Relaxed structures: Cu3Sn with Zn on 4 of 10 Sn sites

The cell and atoms relaxed within their starting symmetry. The learned potential PET-MAD chose the sites of any additives.

The crystal (Cu30Sn6Zn4), relaxed in r2SCAN:
{"group": "Amm2", "cell": {"a": 4.237, "b": 5.331, "c": 46.753}, "sites": [["Cu", "2a", 0, 0, 0.5763], ["Cu", "2a", 0, 0, 0.6701], ["Cu", "2a", 0, 0, 0.7624], ["Cu", "2a", 0, 0, 0.8665], ["Cu", "2a", 0, 0, 0.9719], ["Cu", "2b", 0.5, 0, 0.0341], ["Cu", "2b", 0.5, 0, 0.1372], ["Cu", "2b", 0.5, 0, 0.2299], ["Cu", "2b", 0.5, 0, 0.3227], ["Cu", "2b", 0.5, 0, 0.4284], ["Cu", "4d", 0, 0.2405, 0.0189], ["Cu", "4d", 0, 0.2458, 0.3086], ["Cu", "4d", 0, 0.2462, 0.4133], ["Cu", "4d", 0, 0.247, 0.6234], ["Cu", "4d", 0, 0.2494, 0.2159], ["Cu", "4e", 0.5, 0.2409, 0.9867], ["Cu", "4e", 0.5, 0.2433, 0.5913], ["Cu", "4e", 0.5, 0.2458, 0.8815], ["Cu", "4e", 0.5, 0.2489, 0.184], ["Cu", "4e", 0.5, 0.2495, 0.2764], ["Sn", "2a", 0, 0, 0.0721], ["Sn", "2a", 0, 0, 0.361], ["Sn", "2a", 0, 0, 0.4659], ["Sn", "2b", 0.5, 0, 0.5386], ["Sn", "2b", 0.5, 0, 0.8287], ["Sn", "2b", 0.5, 0, 0.9341], ["Zn", "2a", 0, 0, 0.1695], ["Zn", "2a", 0, 0, 0.2621], ["Zn", "2b", 0.5, 0, 0.6381], ["Zn", "2b", 0.5, 0, 0.7301]]}
